Relaxed structures from a DFT study of Mn at the coincidence interface of Rh(111) with Ta-terminated WC-type TaN(0001)

They can include metastable forms and reference structures, such as a clean host or a free molecule. Learned potentials proposed many of the starting structures, and made any amorphous part.

A periodic cell (MnN39Rh95Ta52, net moment 2.5 μB), relaxed in r2SCAN with the first 42 atoms held:
187
Lattice="10.7495 0 0 -5.3747 9.3093 0 -5.3747 3.1031 24.1894" pbc="T T T"
Rh 2.995 0.157 0.047
Rh 0.379 0.377 0.047
Rh -3.879 7.311 0.047
N 0.799 2.875 20.367
N 3.673 3.554 20.371
N -4.192 4.278 20.402
N -1.276 5.026 20.371
N 1.623 5.718 20.35
N -6.252 6.426 20.367
N -3.349 7.147 20.393
N -0.427 7.853 20.367
N 2.473 8.575 20.371
N -5.403 9.31 20.393
N -2.502 10.007 20.393
N 0.404 10.711 20.402
N -7.465 11.475 20.402
Ta 0.372 4.586 21.834
Ta 3.23 5.201 21.834
Ta 1.268 7.368 21.834
Ta -3.751 8.821 21.839
Ta 5.277 3.033 21.867
Ta -2.529 3.896 21.867
Ta -4.65 5.93 21.858
Ta -1.665 6.715 21.858
Ta -6.618 8.068 21.858
Ta -0.798 9.489 21.858
Ta -8.628 10.225 21.867
Ta -5.806 11.045 21.858
Ta -2.97 11.681 21.858
Rh 0.361 3.271 24.041
Rh 3.103 3.512 24.026
Rh -1.027 5.54 24.026
Rh 1.623 5.718 23.971
Rh -6.376 5.848 24.041
Rh 0.135 8.035 24.041
Rh -7.955 8.103 24.026
Rh -5.049 8.054 24.039
Rh -2.438 8.081 24.039
Rh -3.767 10.329 24.039
Rh -3.614 5.725 24.094
Rh -6.501 10.251 24.094
Rh -1.139 10.488 24.094
Rh 5.687 1.823 2.131
Rh 8.352 1.881 2.135
Rh 4.311 4.128 2.133
Rh -1.095 4.2 2.135
Rh 1.64 4.171 2.121
Rh 6.967 4.16 2.134
Rh 0.278 6.49 2.12
Rh 2.968 6.509 2.122
Rh 1.67 8.844 2.13
Rh 3.008 1.802 2.167
Rh 0.295 1.898 2.179
Rh -2.461 6.491 2.169
Rh 5.604 6.477 2.179
Rh -3.747 8.825 2.243
Rh -1.014 8.792 2.18
Rh 4.336 8.877 2.169
Rh -1.052 1.088 4.347
Rh 4.328 1.057 4.345
Rh 7.022 1.069 4.312
Rh -2.402 3.415 4.325
Rh 0.291 3.423 4.337
Rh 2.966 3.398 4.339
Rh 5.646 3.39 4.327
Rh -3.763 5.726 4.349
Rh -1.054 5.728 4.328
Rh 1.629 5.727 4.323
Rh 4.294 5.718 4.338
Rh 0.304 8.04 4.336
Rh 2.976 8.047 4.337
Rh 1.626 1.088 4.363
Rh -2.392 8.047 4.375
Rh -5.099 8.051 4.378
Rh -1.059 2.621 6.516
Rh 1.613 2.635 6.542
Rh 4.298 2.636 6.518
Rh 7.004 2.621 6.484
Rh -2.376 4.961 6.509
Rh 0.293 4.958 6.543
Rh 5.666 4.952 6.518
Rh -3.727 7.28 6.545
Rh -1.034 7.292 6.541
Rh 4.313 7.259 6.545
Rh -5.092 9.6 6.538
Rh -2.396 9.616 6.545
Rh 0.283 9.611 6.513
Rh 2.965 9.588 6.509
Rh 2.963 4.957 6.552
Rh 1.627 7.275 6.55
Rh 0.265 1.804 8.734
Rh 8.329 1.798 8.656
Rh 2.939 1.875 8.718
Rh 5.618 1.897 8.659
Rh -3.687 4.193 8.66
Rh -1.027 4.155 8.706
Rh 4.328 4.215 8.716
Rh -5.03 6.507 8.739
Rh -2.361 6.528 8.711
Rh -3.738 8.831 8.723
Rh 1.591 8.823 8.712
Rh 4.323 8.795 8.715
Rh 1.634 4.176 8.768
Rh 0.289 6.497 8.76
Rh 2.974 6.516 8.768
Mn -1.069 8.877 8.752
Rh -2.355 3.307 10.815
Rh 5.739 3.514 10.835
Rh 1.511 10.413 10.82
Rh 0.354 3.33 11.015
Rh 3.067 3.542 11.039
Rh -0.986 5.611 11.017
Rh -3.597 5.716 10.969
Rh 4.346 5.842 11.024
Rh -5.053 8.039 11.018
Rh -2.394 8.121 11.033
Rh 0.188 8.058 11.016
Rh 2.815 8.078 11.031
Rh -6.534 10.282 10.96
Rh -3.78 10.372 11.013
Rh -1.1 10.555 10.986
Rh 1.632 5.736 11.119
Ta -0.436 1.729 13.203
Ta 2.403 2.368 13.209
Ta 5.278 3.031 13.2
Ta -2.538 3.882 13.196
Ta 0.366 4.582 13.242
Ta 3.232 5.197 13.245
Ta -4.647 5.923 13.205
Ta -1.675 6.701 13.211
Ta 1.266 7.37 13.241
Ta 4.13 8.067 13.209
Ta -3.758 8.816 13.207
Ta -0.808 9.485 13.205
Ta 2.115 10.223 13.195
N -2.09 2.158 14.665
N 0.798 2.872 14.698
N 3.673 3.552 14.699
N -4.194 4.278 14.668
N -1.28 5.02 14.697
N 1.621 5.718 14.72
N 4.497 6.426 14.7
N -3.353 7.144 14.667
N -0.434 7.849 14.699
N 2.469 8.572 14.696
N -5.404 9.307 14.666
N -2.506 10.004 14.665
N 0.395 10.705 14.665
Ta 2.45 2.369 16.095
Ta 5.341 3.081 16.09
Ta -2.521 3.81 16.089
Ta 0.377 4.526 16.106
Ta 3.274 5.234 16.107
Ta -4.589 5.951 16.093
Ta -1.693 6.671 16.096
Ta 1.213 7.388 16.106
Ta -6.644 8.108 16.095
Ta -3.754 8.819 16.087
Ta -0.853 9.529 16.092
Ta 2.042 10.254 16.089
Ta -5.819 10.976 16.092
N 0.795 2.851 17.533
N 3.692 3.557 17.534
N -4.172 4.28 17.533
N -1.284 5.003 17.534
N 1.621 5.717 17.535
N -6.233 6.434 17.534
N -3.346 7.148 17.531
N -0.447 7.865 17.533
N 2.457 8.59 17.533
N -5.404 9.303 17.531
N -2.509 10.008 17.531
N 0.388 10.726 17.533
N -7.474 11.452 17.532
Ta 5.343 3.082 18.977
Ta -2.52 3.813 18.977
Ta 0.378 4.528 18.964
Ta 3.275 5.234 18.964
Ta -4.588 5.952 18.972
Ta -1.691 6.673 18.97
Ta 1.215 7.39 18.964
Ta -6.642 8.109 18.97
Ta -3.752 8.82 18.971
Ta -0.851 9.53 18.972
Ta -8.705 10.257 18.977
Ta -5.818 10.978 18.972
Ta -2.923 11.679 18.97

A periodic cell (MnN39Rh95Ta52, net moment 2.8 μB), relaxed in r2SCAN with the first 42 atoms held:
187
Lattice="10.7495 0 0 -5.3747 9.3093 0 -5.3747 3.1031 24.1894" pbc="T T T"
Rh 2.995 0.157 0.047
Rh 0.379 0.377 0.047
Rh -3.879 7.311 0.047
N 0.799 2.875 20.367
N 3.673 3.554 20.371
N -4.192 4.278 20.402
N -1.276 5.026 20.371
N 1.623 5.718 20.35
N -6.252 6.426 20.367
N -3.349 7.147 20.393
N -0.427 7.853 20.367
N 2.473 8.575 20.371
N -5.403 9.31 20.393
N -2.502 10.007 20.393
N 0.404 10.711 20.402
N -7.465 11.475 20.402
Ta 0.372 4.586 21.834
Ta 3.23 5.201 21.834
Ta 1.268 7.368 21.834
Ta -3.751 8.821 21.839
Ta 5.277 3.033 21.867
Ta -2.529 3.896 21.867
Ta -4.65 5.93 21.858
Ta -1.665 6.715 21.858
Ta -6.618 8.068 21.858
Ta -0.798 9.489 21.858
Ta -8.628 10.225 21.867
Ta -5.806 11.045 21.858
Ta -2.97 11.681 21.858
Rh 0.361 3.271 24.041
Rh 3.103 3.512 24.026
Rh -1.027 5.54 24.026
Rh 1.623 5.718 23.971
Rh -6.376 5.848 24.041
Rh 0.135 8.035 24.041
Rh -7.955 8.103 24.026
Rh -5.049 8.054 24.039
Rh -2.438 8.081 24.039
Rh -3.767 10.329 24.039
Rh -3.614 5.725 24.094
Rh -6.501 10.251 24.094
Rh -1.139 10.488 24.094
Rh 5.682 1.815 2.132
Rh 8.345 1.876 2.132
Rh 4.305 4.12 2.132
Rh -1.102 4.192 2.131
Rh 1.634 4.163 2.119
Rh 6.963 4.151 2.133
Rh 0.272 6.483 2.123
Rh 2.962 6.503 2.121
Rh 1.663 8.839 2.13
Rh 3.002 1.795 2.168
Rh 0.284 1.897 2.179
Rh -2.466 6.482 2.167
Rh 5.599 6.469 2.176
Rh -3.75 8.817 2.245
Rh -1.019 8.784 2.175
Rh 4.328 8.871 2.172
Rh 4.318 1.046 4.345
Rh -1.062 1.08 4.346
Rh 7.007 1.054 4.325
Rh -2.411 3.407 4.326
Rh 0.281 3.409 4.329
Rh 2.955 3.389 4.338
Rh 5.638 3.38 4.325
Rh -3.771 5.714 4.348
Rh -1.061 5.725 4.337
Rh 1.619 5.716 4.321
Rh 4.283 5.707 4.337
Rh 0.295 8.027 4.334
Rh 2.971 8.041 4.327
Rh 1.621 1.073 4.374
Rh -5.111 8.04 4.375
Rh -2.409 8.038 4.364
Rh -1.07 2.61 6.511
Rh 1.595 2.627 6.54
Rh 4.285 2.627 6.513
Rh 6.994 2.612 6.488
Rh 5.652 4.941 6.514
Rh -2.383 4.951 6.518
Rh 4.295 7.246 6.539
Rh -3.744 7.265 6.536
Rh -1.045 7.275 6.542
Rh 1.612 7.258 6.545
Rh -5.112 9.585 6.542
Rh -2.419 9.601 6.534
Rh 0.271 9.592 6.517
Rh 2.955 9.566 6.51
Rh 2.944 4.947 6.553
Rh 0.282 4.952 6.553
Rh 0.245 1.794 8.733
Rh 8.318 1.779 8.66
Rh 2.924 1.85 8.714
Rh 5.61 1.875 8.658
Rh -1.048 4.13 8.714
Rh 4.313 4.202 8.71
Rh 7.048 4.178 8.658
Rh -2.379 6.513 8.711
Rh 5.696 6.489 8.732
Rh -3.758 8.815 8.72
Rh 1.571 8.81 8.712
Rh 4.298 8.772 8.713
Rh -1.102 8.871 8.732
Rh 1.623 4.148 8.765
Mn 0.272 6.482 8.795
Rh 2.957 6.49 8.764
Rh -2.379 3.272 10.825
Rh 5.718 3.479 10.816
Rh 1.491 10.385 10.832
Rh 0.34 3.312 11.02
Rh 3.055 3.518 11.031
Rh -3.612 5.681 10.967
Rh 4.338 5.815 11.021
Rh -5.066 8.014 11.008
Rh 0.158 8.034 11.031
Rh -2.408 8.079 11.008
Rh 2.789 8.053 11.029
Rh -6.547 10.255 10.965
Rh -3.797 10.352 11.01
Rh -1.119 10.51 10.966
Rh -1.018 5.548 11.06
Rh 1.627 5.708 11.122
Ta -0.434 1.732 13.203
Ta 2.408 2.366 13.207
Ta 5.287 3.035 13.196
Ta -2.526 3.895 13.198
Ta 0.368 4.584 13.248
Ta 3.233 5.195 13.245
Ta -4.645 5.93 13.204
Ta -1.667 6.725 13.213
Ta 1.27 7.369 13.245
Ta -6.617 8.071 13.204
Ta -3.752 8.821 13.203
Ta -0.797 9.495 13.206
Ta 2.12 10.231 13.199
N -2.085 2.164 14.667
N 0.802 2.872 14.699
N 3.676 3.553 14.697
N -4.189 4.283 14.665
N -1.275 5.025 14.699
N 1.624 5.718 14.724
N 4.5 6.428 14.698
N -3.349 7.149 14.666
N -0.427 7.854 14.702
N 2.473 8.578 14.697
N -5.4 9.309 14.663
N -2.502 10.006 14.665
N 0.402 10.711 14.666
Ta 2.454 2.37 16.095
Ta 5.345 3.084 16.089
Ta -2.517 3.814 16.09
Ta 0.38 4.528 16.108
Ta 3.277 5.235 16.107
Ta -4.586 5.954 16.092
Ta -1.69 6.675 16.097
Ta 1.216 7.391 16.108
Ta -6.641 8.11 16.094
Ta -3.75 8.821 16.086
Ta -0.849 9.532 16.093
Ta 2.046 10.258 16.09
Ta -5.816 10.978 16.092
N 0.798 2.853 17.533
N 3.695 3.558 17.534
N -4.17 4.282 17.533
N -1.282 5.005 17.534
N 1.624 5.718 17.536
N -6.231 6.435 17.533
N -3.344 7.15 17.531
N -0.444 7.867 17.534
N 2.46 8.592 17.534
N -5.401 9.305 17.53
N -2.507 10.01 17.531
N 0.39 10.728 17.533
N -7.471 11.454 17.533
Ta 5.344 3.083 18.977
Ta -2.518 3.814 18.977
Ta 0.379 4.529 18.964
Ta 3.276 5.235 18.964
Ta -4.587 5.954 18.972
Ta -1.69 6.675 18.971
Ta 1.216 7.391 18.964
Ta -6.641 8.11 18.97
Ta -3.751 8.821 18.971
Ta -0.85 9.532 18.972
Ta -8.704 10.258 18.977
Ta -5.817 10.979 18.972
Ta -2.922 11.679 18.97

A periodic cell (MnN39Rh95Ta52, net moment 3 μB), relaxed in r2SCAN with the first 42 atoms held:
187
Lattice="10.7495 0 0 -5.3747 9.3093 0 -5.3747 3.1031 24.1894" pbc="T T T"
Rh 2.995 0.157 0.047
Rh 0.379 0.377 0.047
Rh -3.879 7.311 0.047
N 0.799 2.875 20.367
N 3.673 3.554 20.371
N -4.192 4.278 20.402
N -1.276 5.026 20.371
N 1.623 5.718 20.35
N -6.252 6.426 20.367
N -3.349 7.147 20.393
N -0.427 7.853 20.367
N 2.473 8.575 20.371
N -5.403 9.31 20.393
N -2.502 10.007 20.393
N 0.404 10.711 20.402
N -7.465 11.475 20.402
Ta 0.372 4.586 21.834
Ta 3.23 5.201 21.834
Ta 1.268 7.368 21.834
Ta -3.751 8.821 21.839
Ta 5.277 3.033 21.867
Ta -2.529 3.896 21.867
Ta -4.65 5.93 21.858
Ta -1.665 6.715 21.858
Ta -6.618 8.068 21.858
Ta -0.798 9.489 21.858
Ta -8.628 10.225 21.867
Ta -5.806 11.045 21.858
Ta -2.97 11.681 21.858
Rh 0.361 3.271 24.041
Rh 3.103 3.512 24.026
Rh -1.027 5.54 24.026
Rh 1.623 5.718 23.971
Rh -6.376 5.848 24.041
Rh 0.135 8.035 24.041
Rh -7.955 8.103 24.026
Rh -5.049 8.054 24.039
Rh -2.438 8.081 24.039
Rh -3.767 10.329 24.039
Rh -3.614 5.725 24.094
Rh -6.501 10.251 24.094
Rh -1.139 10.488 24.094
Rh 5.669 1.821 2.132
Rh 8.333 1.88 2.133
Rh 4.291 4.127 2.132
Rh -1.113 4.196 2.135
Rh 1.619 4.169 2.123
Rh 6.949 4.158 2.131
Rh 0.261 6.488 2.12
Rh 2.948 6.509 2.123
Rh 1.651 8.843 2.133
Rh 2.988 1.799 2.171
Rh 0.272 1.899 2.177
Rh -2.476 6.489 2.169
Rh 5.586 6.479 2.176
Rh -3.766 8.825 2.243
Rh -1.031 8.789 2.178
Rh 4.317 8.88 2.168
Rh -1.085 1.083 4.348
Rh 4.299 1.056 4.347
Rh 6.987 1.062 4.322
Rh -2.435 3.411 4.322
Rh 0.255 3.42 4.337
Rh 2.934 3.398 4.337
Rh 5.616 3.39 4.32
Rh -3.795 5.723 4.343
Rh -1.084 5.732 4.337
Rh 1.599 5.726 4.323
Rh 4.263 5.717 4.336
Rh 0.276 8.038 4.336
Rh 2.946 8.046 4.339
Rh 1.601 1.079 4.373
Rh -5.132 8.048 4.375
Rh -2.423 8.044 4.372
Rh -1.104 2.615 6.516
Rh 1.563 2.641 6.528
Rh 4.258 2.64 6.51
Rh 6.969 2.624 6.478
Rh -2.419 4.953 6.507
Rh 0.25 4.952 6.548
Rh 2.919 4.958 6.548
Rh 5.624 4.952 6.511
Rh -3.772 7.275 6.537
Rh -1.072 7.277 6.528
Rh 4.272 7.257 6.546
Rh -5.137 9.596 6.539
Rh -2.439 9.616 6.535
Rh 0.248 9.611 6.519
Rh 2.925 9.581 6.523
Rh 1.588 7.271 6.556
Rh 0.209 1.802 8.73
Rh 8.268 1.789 8.674
Rh 2.891 1.873 8.705
Rh 5.578 1.904 8.656
Rh -1.089 4.131 8.719
Rh 4.271 4.219 8.702
Rh 7.009 4.189 8.652
Rh -2.409 6.523 8.711
Rh 5.669 6.507 8.736
Rh -3.782 8.835 8.719
Rh 1.537 8.831 8.741
Rh 4.274 8.797 8.724
Rh -1.124 8.859 8.726
Rh 1.578 4.167 8.765
Rh 0.234 6.494 8.761
Rh 2.923 6.516 8.773
Rh -2.462 3.276 10.827
Rh 5.654 3.531 10.812
Mn -1.22 10.53 10.805
Rh 1.323 10.38 10.916
Rh 0.278 3.316 11.014
Rh 3.002 3.524 11.016
Rh -1.05 5.566 11.026
Rh -3.651 5.699 10.953
Rh 4.296 5.845 11.015
Rh -5.095 8.042 11.012
Rh 0.113 7.985 11.048
Rh -2.445 8.106 10.998
Rh -6.602 10.275 10.979
Rh -3.828 10.376 11.008
Rh 1.578 5.736 11.122
Rh 2.749 8.088 11.05
Ta -0.418 1.72 13.207
Ta 2.43 2.365 13.205
Ta 5.322 3.014 13.188
Ta -2.499 3.902 13.197
Ta 0.375 4.586 13.242
Ta 3.245 5.197 13.24
Ta -4.638 5.934 13.203
Ta -1.652 6.732 13.207
Ta -6.601 8.071 13.209
Ta -3.72 8.824 13.205
Ta -0.759 9.478 13.216
Ta 2.146 10.232 13.218
Ta 1.288 7.375 13.252
N -2.067 2.166 14.671
N 0.817 2.873 14.695
N 3.695 3.548 14.687
N -4.173 4.282 14.66
N -1.26 5.029 14.7
N 1.636 5.718 14.722
N 4.512 6.426 14.699
N -3.337 7.151 14.666
N -0.411 7.862 14.697
N 2.488 8.581 14.705
N -5.388 9.308 14.666
N -2.489 10.001 14.669
N 0.43 10.708 14.673
Ta 2.466 2.37 16.093
Ta 5.358 3.083 16.087
Ta -2.505 3.816 16.09
Ta 0.392 4.53 16.106
Ta 3.288 5.234 16.104
Ta -4.575 5.954 16.091
Ta -1.68 6.677 16.096
Ta 1.228 7.392 16.11
Ta -6.63 8.109 16.096
Ta -3.74 8.821 16.087
Ta -0.838 9.535 16.092
Ta 2.06 10.259 16.098
Ta -5.803 10.98 16.093
N 0.807 2.853 17.532
N 3.703 3.558 17.532
N -4.163 4.282 17.532
N -1.274 5.006 17.534
N 1.632 5.718 17.535
N -6.223 6.434 17.533
N -3.337 7.15 17.53
N -0.437 7.869 17.534
N 2.468 8.591 17.536
N -5.393 9.305 17.531
N -2.498 10.01 17.531
N 0.397 10.728 17.534
N -7.463 11.456 17.535
Ta 5.348 3.084 18.977
Ta -2.514 3.814 18.977
Ta 0.383 4.529 18.964
Ta 3.28 5.235 18.963
Ta -4.583 5.953 18.972
Ta -1.687 6.675 18.97
Ta 1.22 7.391 18.965
Ta -6.637 8.11 18.971
Ta -3.747 8.821 18.971
Ta -0.846 9.532 18.973
Ta -8.7 10.258 18.979
Ta -5.812 10.979 18.972
Ta -2.918 11.68 18.969

A slab (MnN39Rh95Ta52, net moment 2.6 μB), relaxed in r2SCAN with the first 42 atoms held:
187
Lattice="10.7495 0 0 -5.3747 9.3093 0 0 0 34.85" pbc="T T F"
N 0.803 2.876 13.643
N 3.677 3.555 13.647
N -1.272 5.027 13.647
N 1.627 5.719 13.626
N 4.501 6.427 13.643
N -0.423 7.855 13.643
N 2.477 8.576 13.647
N 10.725 0.002 13.669
N 2.876 0.699 13.669
N 5.783 1.403 13.678
N 8.663 2.167 13.678
N 6.561 4.279 13.678
N -3.345 7.148 13.669
Ta 4.581 0.181 15.133
Ta 7.5 0.917 15.143
Ta -0.427 1.738 15.133
Ta 2.408 2.373 15.134
Ta 5.281 3.034 15.143
Ta 8.224 3.897 15.143
Ta 0.376 4.587 15.11
Ta 3.234 5.202 15.11
Ta 6.103 5.931 15.133
Ta -1.661 6.716 15.134
Ta 1.272 7.369 15.11
Ta 4.135 8.069 15.134
Ta -3.747 8.822 15.115
Rh 1.627 5.719 17.247
Rh 1.612 1.021 17.314
Rh 0.365 3.272 17.317
Rh 3.107 3.513 17.302
Rh -1.023 5.542 17.302
Rh 4.377 5.85 17.317
Rh 0.139 8.036 17.317
Rh -2.434 8.082 17.314
Rh 2.798 8.104 17.302
Rh 5.704 8.055 17.314
Rh 9.627 0.943 17.37
Rh 4.24 1.18 17.37
Rh 7.139 5.726 17.37
Rh 6.875 1.106 17.512
Rh 8.373 3.261 17.512
Rh 5.757 3.482 17.512
Ta 4.521 0.229 6.504
Ta 7.415 0.946 6.505
Ta -0.44 1.661 6.504
Ta 2.454 2.376 6.503
Ta 5.349 3.093 6.505
Ta 8.241 3.809 6.505
Ta 0.386 4.525 6.5
Ta 3.281 5.241 6.5
Ta 6.175 5.957 6.504
Ta -1.681 6.674 6.503
Ta 1.213 7.391 6.5
Ta 4.108 8.107 6.503
Ta -3.748 8.822 6.504
N 2.868 0.705 7.97
N 5.762 1.422 7.971
N 8.656 2.139 7.971
N 0.8 2.854 7.968
N 3.695 3.569 7.968
N 6.588 4.287 7.971
N -1.269 5.003 7.968
N 1.627 5.719 7.964
N 4.522 6.436 7.968
N -3.335 7.152 7.97
N -0.441 7.868 7.968
N 2.455 8.585 7.968
N 5.349 9.301 7.97
Ta 4.522 0.228 9.37
Ta 7.417 0.946 9.371
Ta -0.44 1.663 9.37
Ta 2.455 2.376 9.367
Ta 5.348 3.092 9.371
Ta 8.241 3.81 9.371
Ta 0.386 4.526 9.363
Ta 3.281 5.241 9.363
Ta 6.174 5.958 9.37
Ta -1.682 6.674 9.367
Ta 1.215 7.391 9.363
Ta 4.109 8.107 9.367
Ta -3.748 8.822 9.37
N 2.87 0.704 10.81
N 5.765 1.421 10.812
N 8.655 2.143 10.812
N 0.8 2.855 10.804
N 3.696 3.566 10.805
N 6.585 4.285 10.812
N -1.272 5.005 10.805
N 1.627 5.719 10.796
N 4.521 6.435 10.804
N -3.337 7.151 10.811
N -0.44 7.867 10.804
N 2.458 8.588 10.805
N 5.349 9.303 10.81
Ta -0.439 1.67 12.25
Ta 2.456 2.373 12.246
Ta 0.384 4.53 12.235
Ta 3.279 5.237 12.235
Ta -1.685 6.675 12.246
Ta 1.219 7.391 12.235
Ta 4.111 8.11 12.246
Ta 4.528 0.224 12.25
Ta 7.423 0.948 12.256
Ta 5.347 3.086 12.256
Ta 8.236 3.815 12.256
Ta 6.167 5.955 12.25
Ta -3.748 8.822 12.251
Rh 0.273 0.277 19.592
Rh 2.961 0.301 19.591
Rh 5.597 0.267 19.64
Rh 8.286 0.28 19.637
Rh -1.014 2.579 19.638
Rh 1.664 2.635 19.601
Rh 4.328 2.67 19.633
Rh -2.369 4.899 19.638
Rh 0.31 4.918 19.599
Rh 2.971 4.979 19.602
Rh 5.663 5.002 19.639
Rh -1.068 7.226 19.598
Rh -3.736 7.27 19.59
Rh 1.586 7.255 19.604
Rh 4.276 7.293 19.604
Rh 6.996 2.616 19.702
Rh 0.294 1.825 21.804
Rh 2.971 1.842 21.804
Rh 5.641 1.842 21.831
Rh 8.343 1.822 21.824
Rh -1.051 4.146 21.814
Rh 1.635 4.163 21.8
Rh 4.318 4.191 21.813
Rh 7.005 4.175 21.831
Rh -2.411 6.484 21.804
Rh 0.27 6.483 21.791
Rh 2.958 6.508 21.799
Rh 5.65 6.52 21.795
Rh -3.754 8.82 21.793
Rh -1.089 8.811 21.803
Rh 1.594 8.815 21.811
Rh 4.3 8.824 21.803
Rh 1.623 1.061 24.013
Rh 4.303 1.054 24.012
Rh 6.993 1.059 24.014
Rh 9.69 1.062 24.012
Rh 0.277 3.394 24.011
Rh 2.966 3.392 24.006
Rh 5.657 3.398 24.017
Rh 8.343 3.39 24.013
Rh -1.067 5.715 24.005
Rh 1.618 5.717 23.999
Rh 4.305 5.724 24.008
Rh 6.991 5.724 24.011
Rh -2.414 8.032 24.015
Rh 0.271 8.037 24.008
Rh 2.961 8.045 24.007
Rh 5.651 8.047 24.012
Rh 0.276 0.287 26.194
Rh 2.96 0.281 26.196
Rh 5.645 0.285 26.188
Rh 8.336 0.286 26.184
Rh -1.073 2.618 26.191
Rh 1.617 2.614 26.192
Rh 4.305 2.613 26.189
Rh 6.996 2.619 26.19
Mn -2.415 4.941 26.203
Rh 0.266 4.941 26.19
Rh 2.96 4.94 26.186
Rh 5.653 4.943 26.191
Rh -3.758 7.264 26.197
Rh -1.076 7.259 26.193
Rh 1.615 7.267 26.184
Rh 4.304 7.271 26.187
Rh 0.276 1.837 28.343
Rh 2.966 1.836 28.343
Rh 5.652 1.834 28.34
Rh 8.339 1.844 28.338
Rh -1.073 4.167 28.335
Rh 1.623 4.166 28.339
Rh 4.306 4.167 28.34
Rh 6.999 4.168 28.334
Rh -2.414 6.484 28.338
Rh 0.27 6.487 28.336
Rh 2.962 6.493 28.337
Rh 5.654 6.489 28.341
Rh -3.758 8.819 28.348
Rh -1.065 8.816 28.344
Rh 1.619 8.819 28.338
Rh 4.306 8.82 28.343
